Relaxed structures: C2/m Ga2O3(100) on P-4m2 Ga2AsP(100) [zincblende (110)]

4 cells of Ga2O3(100) on 3 of Ga2AsP(100), with [001] along [001]; the film is strained by −3.5% and −4.2% in the plane and +4.8% along its normal. The learned potential PET-MAD placed the film on the substrate, for up to three pairs of terminations. DFT then relaxed up to 6 Å on each side of the interface, with the rest of the substrate held and the rest of the film rigid, and the same atoms of each slab alone.

The interface (18 As, 100 Ga, 96 O and 18 P atoms), relaxed in r2SCAN+rVV10:
232
Lattice="0 5.5611 0 -11.7367 0 0 0 0 60.48" pbc="T T F"
As -7.824 0.17 6.709
As -3.912 0.17 6.709
As 0 0.17 6.709
Ga -9.781 4.547 7.445
Ga -5.869 4.547 7.445
Ga -1.956 4.547 7.445
Ga -11.73 1.435 8.831
Ga -7.818 1.435 8.831
Ga -3.906 1.435 8.831
P -9.775 2.784 8.978
P -5.863 2.784 8.978
P -1.951 2.784 8.978
As -11.733 0.038 10.871
As -7.821 0.038 10.871
As -3.908 0.038 10.871
Ga -9.776 4.15 10.929
Ga -5.864 4.15 10.929
Ga -1.952 4.15 10.929
Ga -7.824 1.439 12.856
Ga -3.912 1.439 12.856
Ga 0 1.439 12.856
P -9.781 2.781 12.856
P -5.868 2.781 12.856
P -1.956 2.781 12.856
As -7.824 0 14.812
As -3.912 0 14.812
As 0 0 14.812
Ga -9.781 4.122 14.812
Ga -5.868 4.122 14.812
Ga -1.956 4.122 14.812
Ga -7.824 1.439 16.768
Ga -3.912 1.439 16.768
Ga 0 1.439 16.768
P -9.781 2.781 16.768
P -5.868 2.781 16.768
P -1.956 2.781 16.768
As -7.824 0 18.725
As -3.912 0 18.725
As 0 0 18.725
Ga -9.781 4.122 18.725
Ga -5.868 4.122 18.725
Ga -1.956 4.122 18.725
Ga -7.824 1.439 20.681
Ga -3.912 1.439 20.681
Ga 0 1.439 20.681
P -9.781 2.781 20.681
P -5.868 2.781 20.681
P -1.956 2.781 20.681
As -7.824 0 22.637
As -3.912 0 22.637
As 0 0 22.637
Ga -9.781 4.122 22.637
Ga -5.868 4.122 22.637
Ga -1.956 4.122 22.637
Ga -7.821 1.433 24.623
Ga -3.913 1.426 24.606
Ga -0.004 1.433 24.623
P -9.781 2.766 24.562
P -5.868 2.772 24.564
P -1.958 2.772 24.564
Ga -5.918 4.11 26.502
Ga -1.909 4.111 26.502
Ga -9.782 4.157 26.454
As -3.913 5.5 26.568
As -11.726 5.553 26.61
As -7.837 5.553 26.61
Ga -3.914 1.713 28.192
P -9.783 2.835 28.358
P -5.932 2.844 28.444
P -1.896 2.844 28.444
Ga -11.697 1.562 28.483
Ga -7.868 1.562 28.483
O -11.41 1.686 30.593
O -8.159 1.686 30.593
Ga -9.785 3.165 30.751
O -11.32 4.318 30.831
O -8.25 4.318 30.831
O -5.297 1.857 30.988
O -2.538 1.857 30.987
Ga -6.745 3.141 30.978
Ga -1.09 3.142 30.976
O -5.323 4.428 30.997
O -2.512 4.428 30.996
Ga -3.917 3.17 31.266
Ga -11.285 0.291 31.838
Ga -8.286 0.291 31.838
Ga -5.368 0.364 32.023
Ga -2.466 0.364 32.022
O -9.786 2.999 32.786
O -9.785 0.323 32.884
O -6.846 3.061 32.946
O -0.99 3.061 32.945
O -6.892 0.352 33.018
O -0.942 0.352 33.017
O -3.917 0.368 33.122
O -3.917 3.108 33.138
Ga -11.215 3.07 33.948
Ga -8.357 3.07 33.949
Ga -5.437 3.091 34.117
Ga -2.397 3.091 34.117
Ga -9.786 0.243 34.924
Ga -6.881 0.236 34.978
Ga -3.917 0.222 35.028
Ga -0.954 0.236 34.978
O -11.222 4.575 34.978
O -8.35 4.575 34.979
O -11.227 1.61 35.106
O -8.345 1.61 35.107
O -5.418 4.606 35.096
O -2.417 4.606 35.095
O -5.412 1.596 35.176
O -2.422 1.596 35.176
O -9.785 0.479 37.021
O -6.851 0.479 37.021
O -3.917 0.479 37.021
O -0.982 0.479 37.021
O -9.785 3.042 37.134
O -6.851 3.042 37.134
O -3.917 3.042 37.134
O -0.983 3.042 37.134
Ga -11.252 1.837 37.196
Ga -8.318 1.837 37.196
Ga -5.384 1.837 37.196
Ga -2.449 1.837 37.196
Ga -9.785 4.557 38.131
Ga -6.851 4.557 38.131
Ga -3.917 4.557 38.131
Ga -0.982 4.557 38.131
O -11.252 1.699 39.163
O -8.318 1.699 39.163
O -5.383 1.699 39.163
O -2.449 1.699 39.163
O -11.252 4.575 39.219
O -8.318 4.575 39.219
O -5.384 4.575 39.219
O -2.45 4.575 39.219
Ga -9.785 1.716 40.251
Ga -6.851 1.716 40.251
Ga -3.916 1.716 40.251
Ga -0.982 1.716 40.251
O -9.784 3.232 41.248
O -6.85 3.232 41.248
O -3.916 3.232 41.248
O -0.982 3.232 41.248
Ga -11.252 4.436 41.185
Ga -8.317 4.436 41.185
Ga -5.383 4.436 41.185
Ga -2.449 4.436 41.185
O -9.785 0.233 41.361
O -6.851 0.233 41.361
O -3.916 0.233 41.361
O -0.982 0.233 41.361
O -11.252 4.644 43.245
O -8.318 4.644 43.245
O -5.384 4.644 43.245
O -2.449 4.644 43.245
Ga -9.785 0.441 43.42
Ga -6.851 0.441 43.42
Ga -3.917 0.441 43.42
Ga -0.982 0.441 43.42
O -11.252 1.646 43.358
O -8.318 1.646 43.358
O -5.384 1.646 43.358
O -2.45 1.646 43.358
Ga -11.252 3.161 44.355
Ga -8.318 3.161 44.355
Ga -5.384 3.161 44.355
Ga -2.45 3.161 44.355
O -9.785 0.303 45.387
O -6.851 0.303 45.387
O -3.916 0.303 45.387
O -0.982 0.303 45.387
O -9.785 3.179 45.443
O -6.851 3.179 45.443
O -3.917 3.179 45.443
O -0.983 3.179 45.443
Ga -11.252 0.32 46.475
Ga -8.318 0.32 46.475
Ga -5.383 0.32 46.475
Ga -2.449 0.32 46.475
Ga -9.784 3.04 47.41
Ga -6.85 3.04 47.41
Ga -3.916 3.04 47.41
Ga -0.982 3.04 47.41
O -11.252 1.836 47.472
O -8.317 1.836 47.472
O -5.383 1.836 47.472
O -2.449 1.836 47.472
O -11.252 4.398 47.585
O -8.318 4.398 47.585
O -5.383 4.398 47.585
O -2.449 4.398 47.585
O -9.787 0.253 49.541
O -6.852 0.253 49.541
O -3.918 0.253 49.541
O -0.984 0.253 49.541
O -9.786 3.269 49.457
O -6.852 3.269 49.457
O -3.917 3.269 49.457
O -0.983 3.269 49.457
Ga -11.253 4.62 49.662
Ga -8.319 4.62 49.662
Ga -5.385 4.62 49.662
Ga -2.451 4.62 49.662
Ga -9.785 1.771 50.514
Ga -6.851 1.771 50.514
Ga -3.917 1.771 50.514
Ga -0.982 1.771 50.514
O -11.252 1.797 51.581
O -8.318 1.797 51.581
O -5.384 1.797 51.581
O -2.45 1.797 51.581
O -11.251 4.537 51.644
O -8.317 4.537 51.644
O -5.383 4.537 51.644
O -2.449 4.537 51.644
Ga -9.784 4.546 52.757
Ga -6.85 4.546 52.757
Ga -3.916 4.546 52.757
Ga -0.982 4.546 52.757
Ga -11.251 1.773 53.491
Ga -8.317 1.773 53.491
Ga -5.383 1.773 53.491
Ga -2.449 1.773 53.491
O -9.783 0.53 53.755
O -6.849 0.53 53.755
O -3.915 0.53 53.755
O -0.98 0.53 53.755
O -9.785 3.011 53.772
O -6.851 3.011 53.772
O -3.916 3.011 53.772
O -0.982 3.011 53.772

The strained slab of C2/m Ga2O3(100) alone (64 Ga and 96 O atoms), relaxed in r2SCAN+rVV10:
160
Lattice="0 5.5611 0 -11.7367 0 0 0 0 36" pbc="T T F"
O -11.253 1.857 6.539
O -8.318 1.857 6.54
O -5.383 1.857 6.54
O -2.45 1.856 6.54
O -11.252 4.342 6.559
O -8.318 4.342 6.56
O -5.384 4.342 6.559
O -2.449 4.343 6.559
Ga -9.786 3.097 6.806
Ga -6.851 3.098 6.806
Ga -3.916 3.098 6.806
Ga -0.983 3.097 6.806
Ga -11.252 0.325 7.557
Ga -8.318 0.325 7.557
Ga -5.384 0.325 7.557
Ga -2.45 0.325 7.557
O -9.785 0.334 8.667
O -6.851 0.335 8.668
O -3.917 0.336 8.667
O -0.983 0.335 8.667
O -9.785 3.075 8.715
O -6.851 3.075 8.715
O -3.917 3.074 8.715
O -0.983 3.074 8.715
Ga -11.252 3.101 9.781
Ga -8.318 3.101 9.781
Ga -5.384 3.101 9.781
Ga -2.45 3.101 9.781
Ga -9.785 0.252 10.649
Ga -6.851 0.252 10.65
Ga -3.917 0.252 10.649
Ga -0.983 0.252 10.649
O -11.252 1.605 10.844
O -8.318 1.605 10.844
O -5.384 1.605 10.844
O -2.45 1.605 10.844
O -11.252 4.617 10.755
O -8.318 4.617 10.755
O -5.384 4.617 10.755
O -2.45 4.617 10.755
O -9.785 0.477 12.718
O -6.851 0.477 12.718
O -3.917 0.477 12.718
O -0.983 0.477 12.718
O -9.785 3.04 12.831
O -6.851 3.04 12.831
O -3.917 3.04 12.831
O -0.983 3.04 12.831
Ga -11.252 1.835 12.893
Ga -8.318 1.835 12.893
Ga -5.384 1.835 12.893
Ga -2.45 1.835 12.893
Ga -9.785 4.555 13.828
Ga -6.851 4.555 13.828
Ga -3.917 4.555 13.828
Ga -0.983 4.555 13.828
O -11.252 1.697 14.86
O -8.318 1.697 14.86
O -5.384 1.697 14.86
O -2.45 1.697 14.86
O -11.252 4.574 14.916
O -8.318 4.574 14.916
O -5.384 4.574 14.916
O -2.45 4.574 14.916
Ga -9.785 1.714 15.948
Ga -6.851 1.714 15.948
Ga -3.917 1.714 15.948
Ga -0.983 1.714 15.948
O -9.785 3.23 16.945
O -6.851 3.23 16.945
O -3.916 3.23 16.945
O -0.982 3.23 16.945
Ga -11.252 4.434 16.883
Ga -8.318 4.434 16.883
Ga -5.383 4.434 16.883
Ga -2.449 4.434 16.883
O -9.785 0.231 17.058
O -6.851 0.231 17.058
O -3.917 0.231 17.058
O -0.983 0.231 17.058
O -11.252 4.643 18.942
O -8.318 4.643 18.942
O -5.384 4.643 18.942
O -2.45 4.643 18.942
Ga -9.785 0.439 19.117
Ga -6.851 0.439 19.117
Ga -3.917 0.439 19.117
Ga -0.983 0.439 19.117
O -11.252 1.644 19.055
O -8.318 1.644 19.055
O -5.384 1.644 19.055
O -2.45 1.644 19.055
Ga -11.252 3.159 20.053
Ga -8.318 3.159 20.053
Ga -5.384 3.159 20.053
Ga -2.45 3.159 20.053
O -9.785 0.301 21.085
O -6.851 0.301 21.085
O -3.917 0.301 21.085
O -0.983 0.301 21.085
O -9.785 3.178 21.14
O -6.851 3.178 21.14
O -3.917 3.178 21.14
O -0.983 3.178 21.14
Ga -11.252 0.318 22.173
Ga -8.318 0.318 22.173
Ga -5.384 0.318 22.173
Ga -2.45 0.318 22.173
Ga -9.785 3.038 23.107
Ga -6.851 3.038 23.107
Ga -3.916 3.038 23.107
Ga -0.982 3.038 23.107
O -11.252 1.834 23.17
O -8.318 1.834 23.17
O -5.383 1.834 23.17
O -2.449 1.834 23.17
O -11.252 4.396 23.282
O -8.318 4.396 23.282
O -5.384 4.396 23.282
O -2.45 4.396 23.282
O -9.787 0.252 25.238
O -6.853 0.252 25.238
O -3.918 0.252 25.238
O -0.984 0.252 25.238
O -9.786 3.268 25.154
O -6.852 3.268 25.154
O -3.918 3.268 25.154
O -0.983 3.268 25.154
Ga -11.254 4.619 25.359
Ga -8.319 4.619 25.359
Ga -5.385 4.619 25.359
Ga -2.451 4.619 25.359
Ga -9.785 1.77 26.211
Ga -6.851 1.77 26.211
Ga -3.917 1.77 26.211
Ga -0.983 1.77 26.211
O -11.252 1.795 27.279
O -8.318 1.795 27.279
O -5.384 1.795 27.279
O -2.45 1.795 27.279
O -11.251 4.536 27.341
O -8.317 4.536 27.341
O -5.383 4.536 27.341
O -2.449 4.536 27.341
Ga -9.784 4.544 28.454
Ga -6.85 4.544 28.454
Ga -3.916 4.544 28.454
Ga -0.982 4.544 28.454
Ga -11.251 1.771 29.188
Ga -8.317 1.771 29.188
Ga -5.383 1.771 29.188
Ga -2.449 1.771 29.188
O -9.783 0.528 29.452
O -6.849 0.528 29.452
O -3.915 0.528 29.452
O -0.981 0.528 29.452
O -9.785 3.01 29.47
O -6.851 3.01 29.47
O -3.917 3.01 29.47
O -0.982 3.01 29.47

The interface (18 As, 100 Ga, 96 O and 18 P atoms), relaxed in r2SCAN+rVV10:
232
Lattice="0 5.5611 0 -11.7367 0 0 0 0 61.44" pbc="T T F"
P -9.78 2.947 6.864
P -5.868 2.947 6.864
P -1.956 2.947 6.864
Ga -7.826 1.808 7.405
Ga -3.914 1.808 7.405
Ga -0.001 1.808 7.405
Ga -9.775 4.116 8.932
Ga -5.863 4.116 8.932
Ga -1.951 4.116 8.932
As -11.732 5.553 8.976
As -7.82 5.553 8.976
As -3.907 5.553 8.976
Ga -11.735 1.444 10.947
Ga -7.823 1.444 10.947
Ga -3.91 1.444 10.947
P -9.779 2.796 10.933
P -5.867 2.796 10.933
P -1.955 2.796 10.933
As -7.824 0 12.894
As -3.912 0 12.894
As 0 0 12.894
Ga -9.781 4.122 12.894
Ga -5.868 4.122 12.894
Ga -1.956 4.122 12.894
Ga -7.824 1.439 14.85
Ga -3.912 1.439 14.85
Ga 0 1.439 14.85
P -9.781 2.781 14.85
P -5.868 2.781 14.85
P -1.956 2.781 14.85
As -7.824 0 16.806
As -3.912 0 16.806
As 0 0 16.806
Ga -9.781 4.122 16.806
Ga -5.868 4.122 16.806
Ga -1.956 4.122 16.806
Ga -7.824 1.439 18.762
Ga -3.912 1.439 18.762
Ga 0 1.439 18.762
P -9.781 2.781 18.762
P -5.868 2.781 18.762
P -1.956 2.781 18.762
As -7.824 0 20.718
As -3.912 0 20.718
As 0 0 20.718
Ga -9.781 4.122 20.718
Ga -5.868 4.122 20.718
Ga -1.956 4.122 20.718
Ga -7.824 1.439 22.674
Ga -3.912 1.439 22.674
Ga 0 1.439 22.674
P -9.781 2.781 22.674
P -5.868 2.781 22.674
P -1.956 2.781 22.674
Ga -9.783 4.138 24.608
Ga -5.868 4.137 24.609
Ga -1.957 4.142 24.604
As -7.826 0.024 24.654
As -3.915 0.026 24.662
As 0 0.026 24.663
P -1.958 2.767 26.55
P -9.787 2.771 26.564
P -5.867 2.771 26.565
Ga -7.827 1.423 26.677
Ga -3.909 1.424 26.691
Ga -0.007 1.424 26.693
Ga -9.786 4.5 28.129
Ga -5.869 4.501 28.13
Ga -1.959 4.482 28.115
As -3.897 0.143 28.793
As -0.019 0.141 28.794
As -7.828 0.161 28.782
O -1.923 1.728 31.616
O -10.694 4.78 31.638
O -4.886 4.78 31.644
O -1.924 4.776 31.59
O -10.701 1.731 31.655
O -7.789 1.734 31.701
O -4.879 1.732 31.66
O -7.788 4.786 31.69
Ga -3.399 0.477 31.822
Ga -0.445 0.477 31.815
Ga -9.248 0.482 31.923
Ga -6.331 0.483 31.929
Ga -1.922 3.259 32.643
Ga -10.72 3.26 32.677
Ga -7.79 3.263 32.714
Ga -4.86 3.261 32.681
O -9.256 0.455 33.826
O -6.324 0.455 33.83
O -3.391 0.45 33.76
O -0.452 0.45 33.756
O -9.266 3.274 33.798
O -6.315 3.274 33.8
O -3.38 3.272 33.762
O -0.463 3.272 33.759
Ga -1.92 0.473 34.829
Ga -10.744 0.475 34.862
Ga -7.791 0.478 34.899
Ga -4.836 0.475 34.867
Ga -3.382 3.188 35.748
Ga -0.46 3.189 35.747
O -10.735 1.988 35.849
O -1.921 1.981 35.829
Ga -9.264 3.185 35.766
Ga -6.317 3.185 35.767
O -7.791 1.994 35.87
O -4.845 1.988 35.851
O -10.733 4.545 35.938
O -4.847 4.545 35.94
O -1.921 4.55 35.925
O -7.79 4.54 35.952
O -9.257 3.42 37.815
O -6.323 3.42 37.815
O -3.388 3.42 37.815
O -0.454 3.42 37.815
O -9.257 0.422 37.928
O -6.323 0.422 37.928
O -3.389 0.422 37.928
O -0.455 0.422 37.928
Ga -10.724 4.778 37.99
Ga -7.79 4.778 37.99
Ga -4.856 4.778 37.99
Ga -1.921 4.778 37.99
Ga -9.257 1.937 38.925
Ga -6.323 1.937 38.925
Ga -3.389 1.937 38.925
Ga -0.454 1.937 38.925
O -10.724 1.955 40.013
O -7.79 1.955 40.013
O -4.856 1.955 40.013
O -1.922 1.955 40.013
O -10.724 4.64 39.957
O -7.79 4.64 39.957
O -4.855 4.64 39.957
O -1.921 4.64 39.957
Ga -9.257 4.657 41.045
Ga -6.322 4.657 41.045
Ga -3.388 4.657 41.045
Ga -0.454 4.657 41.045
O -9.257 0.611 42.042
O -6.322 0.611 42.042
O -3.388 0.611 42.042
O -0.454 0.611 42.042
Ga -10.723 1.816 41.98
Ga -7.789 1.816 41.98
Ga -4.855 1.816 41.98
Ga -1.921 1.816 41.98
O -9.257 3.174 42.155
O -6.323 3.174 42.155
O -3.388 3.174 42.155
O -0.454 3.174 42.155
O -10.724 2.024 44.039
O -7.79 2.024 44.039
O -4.856 2.024 44.039
O -1.921 2.024 44.039
Ga -9.257 3.382 44.214
Ga -6.323 3.382 44.214
Ga -3.388 3.382 44.214
Ga -0.454 3.382 44.214
O -10.724 4.587 44.152
O -7.79 4.587 44.152
O -4.856 4.587 44.152
O -1.922 4.587 44.152
Ga -10.724 0.541 45.149
Ga -7.79 0.541 45.149
Ga -4.856 0.541 45.149
Ga -1.921 0.541 45.149
O -9.257 0.559 46.237
O -6.323 0.559 46.237
O -3.389 0.559 46.237
O -0.455 0.559 46.237
O -9.257 3.244 46.181
O -6.322 3.244 46.181
O -3.388 3.244 46.181
O -0.454 3.244 46.181
Ga -10.724 3.261 47.27
Ga -7.79 3.261 47.27
Ga -4.855 3.261 47.27
Ga -1.921 3.261 47.27
Ga -9.257 0.42 48.204
Ga -6.322 0.42 48.204
Ga -3.388 0.42 48.204
Ga -0.454 0.42 48.204
O -10.723 4.777 48.267
O -7.789 4.777 48.267
O -4.855 4.777 48.267
O -1.921 4.777 48.267
O -10.724 1.778 48.379
O -7.79 1.778 48.379
O -4.856 1.778 48.379
O -1.921 1.778 48.379
O -9.258 0.649 50.251
O -6.324 0.649 50.251
O -3.389 0.649 50.251
O -0.455 0.649 50.251
O -9.258 3.194 50.335
O -6.324 3.194 50.335
O -3.39 3.194 50.335
O -0.456 3.194 50.335
Ga -10.725 2 50.456
Ga -7.791 2 50.456
Ga -4.857 2 50.456
Ga -1.923 2 50.456
Ga -9.257 4.712 51.308
Ga -6.323 4.712 51.308
Ga -3.388 4.712 51.308
Ga -0.454 4.712 51.308
O -10.723 1.917 52.438
O -7.789 1.917 52.438
O -4.855 1.917 52.438
O -1.921 1.917 52.438
O -10.724 4.738 52.376
O -7.79 4.738 52.376
O -4.856 4.738 52.376
O -1.922 4.738 52.376
Ga -9.256 1.926 53.551
Ga -6.322 1.926 53.551
Ga -3.388 1.926 53.551
Ga -0.453 1.926 53.551
Ga -10.723 4.714 54.285
Ga -7.789 4.714 54.285
Ga -4.855 4.714 54.285
Ga -1.921 4.714 54.285
O -9.255 3.471 54.549
O -6.321 3.471 54.549
O -3.387 3.471 54.549
O -0.452 3.471 54.549
O -9.257 0.391 54.566
O -6.322 0.391 54.566
O -3.388 0.391 54.566
O -0.454 0.391 54.566
